Relaxed point defects in MgZn2Se3 (Cc)

Each is one defect in a periodic cell, named by the atoms that it adds and removes. Nearby atoms may have rearranged, and its site needn't be the most stable one. Unless it was free, the lattice is the bulk crystal's, which may come from another functional.

One Se vacancy (Mg8Se23Zn16, charge +2), relaxed in r2SCAN:
47
Lattice="-5.8589 6.1195 6.6437 -5.8589 -6.1195 6.6437 8.2437 6.1195 6.6473" pbc="T T T"
Mg -1.191 -1.018 3.299
Zn -1.196 3.047 3.313
Se -2.378 1.081 4.12
Se 1.118 3.029 4.209
Zn -2.04 -2.613 6.415
Zn -2.041 4.609 6.411
Mg -2.379 1.047 6.673
Zn 1.209 3.035 6.703
Zn 4.706 5.078 6.666
Se -3.546 -1.108 7.439
Se 7.058 4.975 7.421
Se 0.036 5.068 7.436
Se 0.056 1.009 7.476
Se 3.522 3.116 7.498
Se -3.561 3.17 7.521
Zn -6.944 1.018 9.948
Zn 0.049 1.015 9.917
Mg -3.445 -1.053 9.988
Zn -3.43 3.086 10.003
Zn 3.532 3.128 9.956
Mg 0.007 5.052 9.986
Zn 3.554 7.127 9.954
Zn -3.536 7.127 10.615
Se -4.65 1.085 10.713
Se 2.393 1.079 10.675
Se -1.176 7.204 10.727
Se -8.129 -0.996 10.758
Se -1.054 -0.985 10.844
Se -8.23 2.96 10.78
Se -1.147 2.964 10.84
Se 2.432 5.116 10.802
Se 2.329 9.082 10.793
Se -4.647 5.052 10.855
Mg 1.8 1.042 13.067
Mg -4.615 1.053 13.242
Zn 2.391 5.116 13.233
Zn 2.388 9.116 13.227
Zn -1.171 3.055 13.313
Zn -4.648 5.1 13.344
Mg -1.084 7.168 13.3
Se -2.226 1.004 14.147
Se -2.322 5.061 14.051
Se 1.318 7.12 14.143
Se -5.842 3.107 14.173
Se 1.173 3.182 14.155
Mg -2.323 5.033 16.59
Zn -5.857 3.125 16.654

One Se vacancy (Mg8Se23Zn16, charge -2), loosely relaxed in r2SCAN:
47
Lattice="-5.8589 6.1195 6.6437 -5.8589 -6.1195 6.6437 8.2437 6.1195 6.6473" pbc="T T T"
Mg -1.121 -1.138 3.406
Se -2.322 1.065 4.071
Se 1.199 2.902 4.117
Mg -2.218 1.112 6.613
Zn 1.117 3.114 6.57
Zn -5.888 -1.013 6.688
Zn -5.889 2.952 6.709
Zn 4.789 5.106 6.674
Mg -5.306 -5.255 6.812
Zn -2.898 5.345 6.979
Zn -2.54 -3.044 7.052
Se -3.568 -0.84 7.446
Se -0.189 5.05 7.394
Se 0.181 1.005 7.532
Se -3.595 2.994 7.55
Se 3.49 3.163 7.501
Se 7.117 5.03 7.466
Zn -3.068 7.44 8.626
Mg -0.003 5.062 9.92
Zn -6.963 -2.975 9.996
Mg -3.539 -1.08 9.983
Zn -7.122 0.982 10.044
Zn 0.09 0.999 10.025
Zn -3.595 3.072 10.025
Zn 3.585 3.064 10
Zn 3.58 7.114 9.997
Se -1.266 7.208 10.531
Se -4.547 5.176 10.739
Se -1.072 -1.026 10.837
Se -4.752 1.041 10.792
Se -1.179 2.95 10.83
Se 2.414 5.098 10.834
Se -8.178 -1.044 10.92
Se 2.431 1.049 10.855
Se 2.36 9.088 10.851
Se -8.277 2.957 11.01
Mg -1.261 7.18 13.126
Zn -4.605 5.088 13.165
Mg -4.743 1.022 13.339
Zn -1.013 2.972 13.301
Se -2.263 4.991 14.03
Se 1.345 2.994 14.132
Se -5.842 3.201 14.127
Se -2.256 0.997 14.151
Se 1.121 7.1 14.161
Zn -5.795 3.063 16.582
Mg -2.271 5.059 16.59

One Se vacancy (Mg8Se23Zn16, charge -1, atomic moments summing to 0.5 μB), relaxed in r2SCAN:
47
Lattice="-5.8589 6.1195 6.6437 -5.8589 -6.1195 6.6437 8.2437 6.1195 6.6473" pbc="T T T"
Mg -1.129 -1.103 3.419
Zn -1.117 3.126 3.398
Se -2.339 1.076 4.116
Se 1.216 2.881 4.072
Zn 1.172 3.033 6.541
Zn -5.884 -1.004 6.69
Mg -2.286 1.063 6.665
Zn -5.886 2.998 6.695
Zn 4.78 5.126 6.674
Mg -5.498 -5.123 6.812
Zn -2.512 -3.195 6.938
Zn -2.57 5.261 6.88
Se -3.554 -1 7.449
Se -0.078 5.028 7.377
Se 0.141 1.006 7.533
Se -3.575 3.074 7.534
Se 3.509 3.157 7.499
Se 7.118 5.063 7.481
Zn -3.174 7.253 8.783
Mg 0.018 5.067 9.924
Mg -3.535 -1.065 9.999
Zn -7.092 1.001 10.018
Zn 0.08 1.009 10.028
Zn -3.566 3.103 10.013
Zn 3.572 3.075 9.996
Zn 3.575 7.123 10.007
Se -1.26 7.208 10.535
Se -4.537 5.208 10.713
Se -1.072 -1.017 10.841
Se -4.734 1.071 10.761
Se -1.177 2.97 10.829
Se 2.423 5.102 10.844
Se 2.348 9.098 10.847
Se -8.177 -1.006 10.943
Se 2.422 1.069 10.861
Se -8.27 2.949 10.99
Mg -1.247 7.169 13.139
Zn -4.648 5.113 13.163
Mg -4.705 1.044 13.308
Zn -1.067 2.994 13.3
Se -2.312 5.004 14.04
Se -5.897 3.167 14.114
Se -2.257 1.007 14.164
Se 1.266 3.064 14.178
Se 1.153 7.122 14.154
Zn -5.808 3.073 16.587
Mg -2.292 5.069 16.603

One Mg vacancy (Mg7Se24Zn16, charge -2), relaxed in r2SCAN:
47
Lattice="-5.8589 6.1195 6.6437 -5.8589 -6.1195 6.6437 8.2437 6.1195 6.6473" pbc="T T T"
Mg -1.168 -1.041 3.214
Se -2.345 1.083 4.097
Se 1.154 2.976 4.167
Mg -2.342 1.041 6.638
Zn 1.207 3.028 6.632
Zn 4.835 5.09 6.692
Zn -2.363 5.188 6.687
Se -3.515 -1.096 7.41
Se 0.005 5.033 7.42
Se 7.128 5.152 7.36
Se 0.083 1.011 7.502
Se -3.537 3.135 7.5
Se 3.521 3.138 7.498
Zn -7.041 -3.013 9.864
Zn -3.471 7.141 9.857
Mg -3.491 -1.058 9.955
Zn -7.051 1.016 9.968
Zn 0.146 1.018 10.002
Zn 3.504 2.995 9.995
Zn -3.494 3.103 9.969
Mg 0.041 5.057 9.975
Zn 3.563 7.127 9.981
Se -4.694 1.078 10.741
Se -1.153 7.198 10.744
Se -8.137 -1.016 10.831
Se -1.084 -1.001 10.826
Se -8.225 3.003 10.812
Se -1.18 2.975 10.833
Se -4.611 5.126 10.816
Se 2.449 5.101 10.835
Se 2.359 9.107 10.836
Se 2.361 1.098 10.888
Mg -4.649 1.044 13.295
Zn -8.23 2.938 13.316
Zn -1.041 3.034 13.348
Zn 2.342 5.01 13.336
Zn -4.652 5.106 13.283
Mg -1.138 7.158 13.3
Zn 2.321 9.224 13.352
Se -9.415 1.005 14.098
Se -2.243 1.003 14.149
Se 1.247 3.009 14.105
Se -5.87 3.132 14.145
Se -2.328 5.028 14.087
Se 1.282 7.115 14.145
Zn -5.814 3.103 16.631
Mg -2.349 5.161 16.662

One Mg vacancy (Mg7Se24Zn16, charge -1, atomic moments summing to 0.7 μB), relaxed in r2SCAN:
47
Lattice="-5.8589 6.1195 6.6437 -5.8589 -6.1195 6.6437 8.2437 6.1195 6.6473" pbc="T T T"
Mg -1.162 -1.021 3.193
Se -2.336 1.086 4.1
Se 1.148 2.971 4.168
Zn 1.198 3.029 6.642
Zn -5.901 -1.096 6.698
Mg -2.331 1.042 6.653
Zn 4.831 5.088 6.719
Zn -2.348 5.151 6.67
Se 7.149 5.175 7.32
Se -3.515 -1.09 7.413
Se 0.01 5.035 7.416
Se 0.106 1.008 7.543
Se -3.538 3.132 7.497
Se 3.512 3.13 7.521
Zn -7.041 -3.026 9.858
Zn -3.514 7.136 9.87
Mg -3.499 -1.054 9.959
Zn -7.045 1.017 9.958
Zn -3.501 3.097 9.964
Zn 3.541 3.056 10.023
Mg 0.033 5.065 9.97
Zn 3.572 7.125 9.985
Zn 0.073 1.017 10.053
Se -4.695 1.082 10.738
Se -1.186 7.203 10.721
Se -8.121 -1.022 10.818
Se -1.089 -1.018 10.845
Se 2.369 1.1 10.831
Se -8.206 3.016 10.801
Se -1.189 2.989 10.849
Se -4.616 5.12 10.814
Se 2.443 5.111 10.843
Se 2.346 9.088 10.837
Mg -4.643 1.046 13.291
Zn -8.228 2.969 13.301
Zn -4.654 5.102 13.288
Mg -1.147 7.155 13.29
Zn 2.316 9.217 13.348
Zn -1.04 3.037 13.367
Se -9.382 0.999 14.071
Se 1.268 2.995 14.08
Se -5.875 3.134 14.138
Se -2.332 5.03 14.096
Se 1.272 7.12 14.14
Se -2.234 1.002 14.159
Zn -5.823 3.096 16.619
Mg -2.323 5.099 16.674

One Zn vacancy (Mg8Se24Zn15, charge -2), relaxed in r2SCAN:
47
Lattice="-5.8589 6.1195 6.6437 -5.8589 -6.1195 6.6437 8.2437 6.1195 6.6473" pbc="T T T"
Mg -1.219 -0.949 3.352
Se -2.319 1.181 4.056
Se 1.112 2.968 4.169
Mg -2.351 1.047 6.544
Zn -2.354 5.147 6.548
Zn -5.861 3.028 6.648
Zn 1.233 3.023 6.557
Zn -2.368 -3.08 6.654
Zn 4.738 5.12 6.658
Se -3.535 -1.065 7.419
Se 0 5.022 7.404
Se 7.07 5.052 7.423
Se 0.074 1.013 7.49
Se -3.538 3.146 7.487
Se 3.534 3.134 7.516
Zn -3.529 3.086 9.949
Mg 0.038 5.053 9.938
Mg -3.543 -1.117 9.984
Zn -7.084 0.941 10.023
Zn 0.038 1.01 9.951
Zn 3.566 3.089 9.997
Zn 3.661 7.117 10.007
Zn -3.501 7.213 10.022
Se -4.695 1.074 10.735
Se 2.37 1.065 10.734
Se -1.135 7.181 10.747
Se -8.088 -1.085 10.804
Se -1.089 -1.011 10.819
Se -8.213 3.006 10.823
Se -1.196 2.977 10.792
Se -4.615 5.113 10.817
Se 2.442 5.115 10.807
Se 2.356 9.104 10.817
Mg -4.665 1.03 13.28
Mg 2.353 1.131 13.304
Zn -1.049 3.032 13.279
Zn 2.34 5.026 13.287
Zn -4.658 5.109 13.286
Mg -1.121 7.155 13.3
Se -2.254 1.021 14.136
Se -5.88 3.13 14.146
Se -2.331 5.027 14.061
Se -9.313 1.018 14.166
Se 1.163 3.151 14.185
Se 1.284 7.126 14.161
Zn -5.814 3.085 16.629
Mg -2.211 5.067 16.636

One Zn vacancy (Mg8Se24Zn15, charge -1, atomic moments summing to 0.7 μB), relaxed in r2SCAN:
47
Lattice="-5.8589 6.1195 6.6437 -5.8589 -6.1195 6.6437 8.2437 6.1195 6.6473" pbc="T T T"
Mg -1.216 -0.961 3.35
Se -2.292 1.205 4.017
Se 1.155 2.963 4.155
Mg -2.347 1.067 6.523
Zn -2.351 5.13 6.535
Zn -2.364 -3.082 6.641
Zn -5.857 3.029 6.65
Zn 1.185 3.026 6.578
Mg -5.866 -5.047 6.665
Zn -5.871 -1.032 6.669
Zn 4.731 5.115 6.652
Se -3.516 -1.055 7.402
Se -0.007 5.025 7.404
Se 7.058 5.036 7.424
Se 0.067 1.012 7.49
Se -3.53 3.15 7.488
Se 3.501 3.141 7.501
Mg 0.026 5.058 9.948
Mg -3.534 -1.082 9.965
Zn -7.086 0.949 10.028
Zn 0.036 1.003 9.959
Zn -3.524 3.083 9.96
Zn 3.557 3.087 9.991
Zn 3.662 7.111 10.039
Zn -3.486 7.173 10.003
Se -4.697 1.083 10.737
Se 2.366 1.071 10.74
Se -1.134 7.192 10.747
Se -8.052 -1.108 10.777
Se -1.089 -1.014 10.819
Se -8.224 3.004 10.814
Se -1.185 2.971 10.822
Se -4.611 5.107 10.819
Se 2.435 5.104 10.829
Se 2.363 9.099 10.824
Mg -4.673 1.039 13.284
Zn -1.125 3.027 13.317
Zn -4.663 5.107 13.288
Mg -1.133 7.162 13.299
Se -5.883 3.137 14.146
Se 1.167 3.154 14.116
Se -2.338 5.037 14.076
Se -9.296 1.009 14.152
Se -2.261 1.004 14.16
Se 1.275 7.139 14.167
Zn -5.811 3.091 16.626
Mg -2.205 5.066 16.655

One interstitial Se atom (Mg8Se25Zn16, charge -2), loosely relaxed in r2SCAN:
49
Lattice="-5.8589 6.1195 6.6437 -5.8589 -6.1195 6.6437 8.2437 6.1195 6.6473" pbc="T T T"
Mg -1.246 -0.956 3.353
Zn -1.046 3.071 3.507
Se 1.282 2.998 4.242
Se -2.372 1.148 4.257
Zn -2.402 -2.998 6.632
Zn 4.591 5.144 6.65
Mg -5.799 -5.201 6.672
Zn -5.793 -1.024 6.68
Zn 1.259 3.125 6.729
Zn -1.984 5.166 6.758
Mg -2.345 1.478 6.871
Se -4.29 3.201 6.905
Se 0.525 5.407 7.236
Se -3.453 -0.909 7.398
Se 6.87 5.063 7.446
Se 0.228 0.992 7.526
Se 3.582 3.067 7.527
Se -6.761 -3.045 7.721
Se -1.686 3.519 8.475
Zn -3.914 3.294 9.304
Mg 0.006 4.866 9.843
Mg -3.525 -0.973 9.94
Zn -3.487 7.115 9.928
Zn -7.01 1.008 9.98
Zn 3.573 3.043 9.996
Zn 0.119 1.043 10.074
Zn 3.516 7.104 10.117
Se -4.637 1.267 10.524
Se -1.174 7.071 10.697
Se 2.086 9.042 10.654
Se -1.123 -1.022 10.812
Se 2.489 0.983 10.785
Se -8.221 3.002 10.814
Se -4.668 5.138 10.773
Se -8.039 -1.015 10.913
Se 2.433 5.044 10.865
Se -0.829 2.868 11.328
Mg -4.349 1.414 13.056
Zn 1.727 9.013 13.099
Mg -1.304 7.002 13.243
Zn -4.6 5.111 13.292
Zn -0.81 2.946 13.648
Se -5.928 3.181 14.029
Se -9.227 1.02 14.119
Se -2.312 4.887 14.186
Se 1.049 6.948 14.162
Se -2.168 1.048 14.314
Zn -6.039 3.027 16.469
Mg -2.253 4.926 16.753

One interstitial Se atom (Mg8Se25Zn16, charge -1, atomic moments summing to 0.7 μB), relaxed in r2SCAN:
49
Lattice="-5.8589 6.1195 6.6437 -5.8589 -6.1195 6.6437 8.2437 6.1195 6.6473" pbc="T T T"
Mg -1.303 -0.922 3.341
Zn -1.051 3.105 3.471
Se 1.279 3.009 4.207
Se -2.362 1.19 4.269
Mg -5.828 -5.111 6.63
Zn -2.398 -3.033 6.625
Zn -5.824 -0.994 6.649
Zn 4.618 5.156 6.618
Zn 1.266 3.075 6.671
Mg -2.312 1.37 6.927
Zn -2.218 5.019 6.861
Se -4.097 3.244 7.032
Se 0.279 5.237 7.24
Se -3.48 -0.954 7.388
Se 6.903 5.107 7.422
Se 0.224 0.99 7.501
Se 3.568 3.111 7.503
Se -1.804 3.337 8.947
Zn -4.079 3.246 9.513
Mg 0.08 4.995 9.826
Mg -3.512 -0.976 9.919
Zn -3.485 7.129 9.928
Zn 0.281 0.891 9.988
Zn -7.08 0.993 9.984
Zn 3.584 3.071 9.98
Zn 3.583 7.147 10.07
Se -4.718 1.181 10.606
Se 2.609 0.947 10.743
Se -1.163 7.108 10.692
Se 2.162 9.079 10.659
Se -1.102 -0.999 10.79
Se -8.218 3.018 10.808
Se 2.499 5.112 10.828
Se -4.744 5.198 10.787
Se -8.061 -1.027 10.92
Se -0.372 2.859 11.257
Mg -4.534 1.263 13.138
Zn 1.868 9.13 13.08
Mg -1.235 7.076 13.236
Zn -4.642 5.09 13.257
Zn -0.963 2.978 13.555
Se -9.263 1.009 14.133
Se -5.936 3.172 14.061
Se -2.324 4.941 14.071
Se 1.132 7.06 14.139
Se -2.242 1.043 14.227
Se 1.371 3.126 14.322
Zn -5.993 3.051 16.501
Mg -2.183 4.918 16.63

One interstitial Mg atom (Mg9Se24Zn16, charge +2), loosely relaxed in r2SCAN:
49
Lattice="-5.8589 6.1195 6.6437 -5.8589 -6.1195 6.6437 8.2437 6.1195 6.6473" pbc="T T T"
Mg -1.361 -1.059 3.416
Se -2.404 1.116 4.112
Se 1.129 2.987 4.198
Zn -2.186 5.074 6.543
Zn -2.297 -3.005 6.613
Mg -2.3 0.936 6.625
Zn 4.599 5.106 6.613
Zn 1.214 3.006 6.658
Se -3.549 -1.115 7.437
Se 0.041 5.008 7.434
Se 7.098 5.043 7.435
Se 0.076 0.998 7.501
Se -3.513 3.074 7.486
Se 3.525 3.124 7.503
Mg -4.66 5.081 8.324
Zn -7.025 -3.042 9.965
Mg -3.481 -1.077 9.981
Zn -7.01 0.995 9.97
Zn 0.025 0.992 9.964
Zn 3.518 3.084 9.962
Mg 0.034 5.053 9.974
Zn 3.519 7.116 9.978
Zn -3.441 2.95 10.094
Zn -3.453 7.216 10.078
Se 2.353 1.063 10.68
Se -1.151 7.18 10.748
Se -8.14 -1.024 10.782
Se -1.073 -1.02 10.835
Se -4.705 1.026 10.762
Se -8.277 2.916 10.838
Se -1.152 2.96 10.84
Se -4.651 5.075 10.827
Se 2.441 5.094 10.829
Se 2.32 9.098 10.781
Mg 2.312 1.188 13.171
Zn 2.318 9.026 13.195
Mg -4.649 1.02 13.302
Zn -1.149 3.012 13.302
Zn 2.379 5.101 13.276
Mg -1.149 7.15 13.29
Zn -4.673 5.072 13.469
Se -2.336 5.015 14.037
Se -9.316 0.983 14.138
Se -2.243 1.004 14.164
Se -5.894 3.092 14.152
Se 1.149 3.175 14.162
Se 1.258 7.097 14.163
Zn -5.866 3.076 16.625
Mg -2.31 5.055 16.581

Se in place of one Mg atom (Mg7Se25Zn16, charge +2), relaxed in r2SCAN:
48
Lattice="-5.8589 6.1195 6.6437 -5.8589 -6.1195 6.6437 8.2437 6.1195 6.6473" pbc="T T T"
Mg -1.143 -1.021 3.383
Zn -1.144 3.05 3.422
Se -2.367 1.078 4.111
Se 1.162 2.987 4.193
Se -5.845 -5.07 6.635
Zn -5.784 -0.947 6.599
Zn -5.788 2.942 6.595
Zn -2.29 5.02 6.591
Zn 4.624 5.127 6.612
Mg -2.293 1.044 6.663
Zn 1.194 3.036 6.662
Se -3.509 -1.087 7.415
Se -0.001 5.036 7.407
Se 7.019 4.993 7.41
Se 0.132 1.002 7.529
Se -3.532 3.132 7.495
Se 3.526 3.131 7.522
Mg 0.009 5.08 9.946
Mg -3.508 -1.043 9.961
Zn -6.977 1.009 9.963
Zn -0.087 1.01 9.964
Zn -3.515 3.087 9.962
Zn 3.615 3.192 9.97
Zn 3.557 7.138 9.983
Zn -3.513 7.13 10.066
Se -4.676 1.086 10.731
Se 2.348 1.103 10.703
Se -1.177 7.205 10.719
Se -8.113 -1.013 10.786
Se -1.094 -1.024 10.827
Se -8.208 2.977 10.795
Se -1.196 2.996 10.809
Se -4.6 5.1 10.839
Se 2.423 5.121 10.816
Se 2.319 9.089 10.812
Zn -1.247 2.994 13.239
Zn -8.143 3.102 13.244
Mg -4.681 1.046 13.27
Zn -4.647 5.087 13.303
Mg -1.143 7.161 13.265
Se -5.871 3.134 14.145
Se 1.146 3.151 14.146
Se -2.306 5.028 14.076
Se 1.269 7.119 14.146
Se -9.214 1.008 14.159
Se -2.273 1.003 14.166
Zn -5.854 3.084 16.602
Mg -2.272 4.993 16.611

Se in place of one Mg atom (Mg7Se25Zn16, charge -2), loosely relaxed in r2SCAN:
48
Lattice="-5.8589 6.1195 6.6437 -5.8589 -6.1195 6.6437 8.2437 6.1195 6.6473" pbc="T T T"
Mg -1.042 -0.957 3.331
Se -2.346 1.101 4.122
Se 1.115 2.926 4.218
Zn 4.826 5.144 6.548
Mg -2.364 1.026 6.659
Zn 1.178 2.949 6.687
Zn -5.91 3.005 6.705
Zn -5.9 -1.127 6.76
Zn -2.356 5.192 6.757
Se -3.529 -1.107 7.443
Se 3.561 3.251 7.355
Se 0.021 0.939 7.524
Se -3.546 3.125 7.53
Se 0.014 4.992 7.462
Se 7.043 4.98 7.477
Se 2.65 1.412 9.715
Zn -7.072 -2.966 9.93
Zn 3.835 3.426 9.899
Zn -3.419 7.132 9.939
Mg -3.575 -1.116 9.978
Zn -7.043 1.025 10.02
Zn -3.453 3.045 9.997
Mg 0.07 5.005 10.005
Zn 3.587 7.124 9.971
Zn 0.041 9.125 10.018
Zn 0.16 0.907 10.185
Se -1.16 -1.103 10.749
Se -4.684 1.05 10.78
Se -1.124 7.125 10.835
Se -8.159 -0.978 10.908
Se -1.128 2.912 10.858
Se -8.083 3.083 10.899
Se -4.51 5.089 10.875
Se 2.466 5.15 10.899
Se 2.353 9.024 10.86
Se 2.019 0.4 11.872
Mg -4.636 0.997 13.33
Zn -4.627 5.079 13.349
Zn -8.205 2.941 13.409
Zn -1.027 3.021 13.358
Mg -1.196 7.122 13.414
Se -2.219 0.984 14.148
Se -2.312 4.927 14.142
Se -9.387 1.011 14.187
Se 1.239 3.014 14.185
Se -5.847 3.082 14.185
Se 1.253 7.078 14.207
Mg -2.397 5.123 16.802

Se in place of one Mg atom (Mg7Se25Zn16, charge +1, atomic moments summing to 0.7 μB), relaxed in r2SCAN:
48
Lattice="-5.8589 6.1195 6.6437 -5.8589 -6.1195 6.6437 8.2437 6.1195 6.6473" pbc="T T T"
Mg -1.161 -1.046 3.309
Zn -1.167 3.042 3.408
Se -2.371 1.057 4.108
Se 1.15 2.964 4.187
Se -5.596 -4.647 6.476
Zn -5.831 -0.958 6.638
Zn -2.283 4.995 6.619
Zn 4.73 5.112 6.64
Mg -2.336 1.019 6.655
Zn 1.194 3.017 6.659
Se -3.528 -1.114 7.424
Se 0.013 5.018 7.422
Se 7.044 5.012 7.406
Se 0.086 0.999 7.51
Se -3.544 3.112 7.501
Se 3.521 3.136 7.482
Zn 3.586 3.142 9.929
Mg -3.518 -1.06 9.969
Zn -7.005 1.011 9.975
Zn -0.083 0.989 9.957
Zn -3.52 3.081 9.965
Mg 0.02 5.062 9.964
Zn 3.551 7.113 9.979
Zn -3.499 7.105 10.059
Se 2.34 1.082 10.604
Se -4.689 1.074 10.739
Se -1.162 7.191 10.739
Se -8.125 -1.023 10.815
Se -1.105 -1.035 10.825
Se -8.232 2.972 10.812
Se -1.202 2.979 10.817
Se -4.619 5.091 10.838
Se 2.43 5.092 10.834
Se 2.323 9.065 10.822
Mg -4.675 1.032 13.279
Zn -1.263 2.994 13.262
Zn -8.137 3.068 13.267
Zn -4.658 5.099 13.3
Mg -1.132 7.16 13.285
Zn 2.391 9.152 13.281
Se -5.851 3.133 14.147
Se -2.328 5.037 14.08
Se -9.135 0.983 14.195
Se -2.272 0.982 14.16
Se 1.075 3.232 14.185
Se 1.273 7.144 14.159
Zn -5.845 3.082 16.607
Mg -2.286 4.981 16.622

Se in place of one Mg atom (Mg7Se25Zn16, charge -1, atomic moments summing to 0.6 μB), loosely relaxed in r2SCAN:
48
Lattice="-5.8589 6.1195 6.6437 -5.8589 -6.1195 6.6437 8.2437 6.1195 6.6473" pbc="T T T"
Mg -1.177 -1.053 3.316
Se -2.379 1.069 4.086
Se 1.153 2.951 4.17
Mg -2.42 1.016 6.61
Zn 1.23 2.997 6.621
Zn 4.795 5.158 6.643
Zn -5.911 -1.145 6.729
Zn -2.233 5.036 6.68
Se -3.534 -1.134 7.427
Se 0.005 1.003 7.411
Se 3.566 3.17 7.419
Se 7.066 5.036 7.44
Se -3.556 3.117 7.516
Se 0.09 4.986 7.457
Se -3.245 7.029 7.633
Zn -7.026 -3.067 9.861
Zn -0.206 1.07 9.875
Zn 3.58 3.216 9.887
Mg -3.52 -1.075 9.968
Zn -7.017 0.984 9.985
Zn -3.532 3.096 9.984
Mg 0.042 5.054 9.996
Zn 3.544 7.132 9.969
Zn 0.033 9.202 9.994
Se 2.219 1.177 10.113
Zn -3.462 7.099 10.063
Se -1.099 -1.001 10.808
Se -4.686 1.07 10.762
Se -8.25 2.955 10.837
Se -1.126 7.186 10.812
Se -8.037 -1.068 10.855
Se -1.24 3.021 10.869
Se -4.63 5.093 10.883
Se 2.443 5.121 10.871
Se 2.334 9.085 10.856
Mg -4.657 1.032 13.308
Zn -8.202 2.964 13.332
Zn 2.324 9.149 13.34
Zn -1.082 3.056 13.392
Zn -4.626 5.085 13.359
Mg -1.127 7.114 13.365
Se 1.204 2.999 14.117
Se -2.257 1.01 14.153
Se -5.866 3.118 14.17
Se -2.319 5.002 14.173
Se 1.293 7.078 14.178
Mg -2.269 5.107 16.836
Se -2.812 6.754 19.007

Mg in place of one Se atom (Mg9Se23Zn16, charge +2), loosely relaxed in r2SCAN:
48
Lattice="-5.8589 6.1195 6.6437 -5.8589 -6.1195 6.6437 8.2437 6.1195 6.6473" pbc="T T T"
Mg -1.236 -1.026 3.256
Se -2.394 1.084 4.108
Se 1.057 3.051 4.199
Zn -2.383 -2.802 6.435
Zn -2.301 4.69 6.372
Mg -2.345 1.036 6.647
Zn 1.199 2.978 6.652
Zn 4.793 5.152 6.652
Mg -5.49 -5.05 6.769
Se -3.608 -1.042 7.428
Se -0.119 5.133 7.416
Se 7.144 5.118 7.381
Se -3.617 3.093 7.505
Se 3.489 3.192 7.477
Se 0.068 1.016 7.559
Mg -1.922 7.127 8.003
Zn -7.104 -3.062 9.896
Zn -7.02 1.027 9.912
Zn 3.464 3.081 9.942
Mg -3.494 -1.037 9.971
Zn -3.48 3.075 9.98
Mg 0.023 5.011 10.018
Zn 3.532 7.13 9.97
Zn 0.083 1.005 10.056
Zn -3.74 7.148 10.141
Se -8.196 -1 10.695
Se -4.717 1.086 10.694
Se -8.288 2.972 10.727
Se -1.281 7.186 10.658
Se -1.097 -1.002 10.834
Se 2.403 1.087 10.834
Se -1.194 2.954 10.831
Se -4.69 5.056 10.823
Se 2.416 5.117 10.816
Se 2.296 9.081 10.801
Mg -4.593 1.073 13.209
Zn -1.099 2.983 13.296
Zn 2.302 5.107 13.274
Zn -4.67 5.164 13.279
Mg -1.237 7.163 13.304
Zn 2.291 9.153 13.263
Se -2.361 4.983 14.025
Se -5.984 3.076 14.13
Se 1.239 3.068 14.114
Se 1.19 7.132 14.102
Se -2.247 1.002 14.154
Mg -2.41 5.071 16.57
Zn -5.857 3.126 16.658

Mg in place of one Se atom (Mg9Se23Zn16, charge +4), relaxed in r2SCAN:
48
Lattice="-5.8589 6.1195 6.6437 -5.8589 -6.1195 6.6437 8.2437 6.1195 6.6473" pbc="T T T"
Mg -1.113 -1.002 3.485
Se -2.301 1.147 4.113
Se 1.175 3.037 4.167
Mg -4.697 -3.132 5.785
Mg -1.987 1.667 6.52
Zn -5.79 3.024 6.629
Zn 1.126 3.082 6.649
Zn -2.313 5.188 6.652
Zn 4.75 5.167 6.669
Se 3.461 3.199 7.365
Se 0.016 5.135 7.391
Se 0.169 1.026 7.576
Se -3.549 3.284 7.57
Zn 3.469 3.056 9.687
Mg 0.072 5.113 9.923
Zn -6.97 -2.966 9.979
Zn -6.996 0.991 10.047
Zn 0.027 1.115 10.017
Zn -3.423 3.197 10.028
Zn -3.437 7.204 10.048
Zn 3.638 7.257 10.014
Zn 0.053 9.227 10.057
Mg -3.446 -0.933 10.513
Se -1.113 7.224 10.721
Se -8.113 -0.987 10.844
Se 2.403 1.127 10.838
Se -4.681 1.222 10.759
Se -4.552 5.191 10.845
Se -0.977 -0.945 10.861
Se -8.306 3.029 10.911
Se -1.123 3.063 10.851
Se 2.566 5.107 10.907
Se 2.372 9.137 10.863
Zn -7.674 2.537 13.197
Zn 1.687 5.249 13.16
Mg -4.55 1.127 13.331
Zn -1.149 3.047 13.285
Zn -4.529 5.194 13.264
Mg -1.179 7.218 13.257
Mg 2.185 0.671 13.394
Se -9.397 1.149 14.143
Se 1.321 3.079 14.113
Se -2.242 5.066 14.094
Se -2.165 1.042 14.211
Se -5.72 3.234 14.223
Se 1.221 7.24 14.234
Se 1.095 10.924 14.262
Mg -2.266 5.081 16.62

Mg in place of one Se atom (Mg9Se23Zn16, charge -2), relaxed in r2SCAN:
48
Lattice="-5.8589 6.1195 6.6437 -5.8589 -6.1195 6.6437 8.2437 6.1195 6.6473" pbc="T T T"
Zn 1.476 0.991 2.984
Mg -1.09 -1.024 3.179
Se -2.284 1.094 4.034
Se 1.09 3.101 4.321
Zn -2.973 -3.206 6.437
Zn -2.949 5.252 6.505
Zn -5.856 -1.001 6.645
Mg -2.25 1.066 6.596
Zn 4.846 5.122 6.643
Zn -5.874 2.992 6.678
Zn 1.099 3.149 6.748
Mg -4.946 -5.113 6.935
Se 7.209 5.131 7.291
Se -3.537 -0.933 7.389
Se 3.495 3.192 7.448
Se -3.568 2.999 7.515
Se -0.188 5.137 7.478
Se 0.136 1.006 7.575
Mg -2.259 7.192 8.086
Zn -6.969 -2.994 9.828
Mg -3.499 -1.054 9.927
Zn -7.074 1.01 9.917
Zn 3.562 3.054 9.91
Zn -3.539 3.059 9.973
Mg 0.041 5.084 10.005
Zn 3.613 7.127 9.958
Zn 0.083 9.156 10.016
Zn 0.132 1.016 10.064
Se -8.209 3.059 10.628
Se -1.269 7.195 10.64
Se -8.123 -1.055 10.696
Se -1.058 -1.021 10.814
Se -4.727 1.048 10.753
Se -1.176 2.971 10.833
Se 2.47 5.113 10.795
Se 2.398 9.087 10.825
Se 2.452 1.102 10.858
Se -4.674 4.988 10.986
Mg -1.274 7.157 13.206
Mg -4.672 1.034 13.31
Zn -1.006 2.996 13.309
Zn -4.703 4.994 13.406
Se 1.349 3.02 14.031
Se -2.219 0.999 14.128
Se -2.315 4.972 14.059
Se 1.16 7.111 14.072
Se -5.984 3.045 14.214
Mg -2.3 5.11 16.609
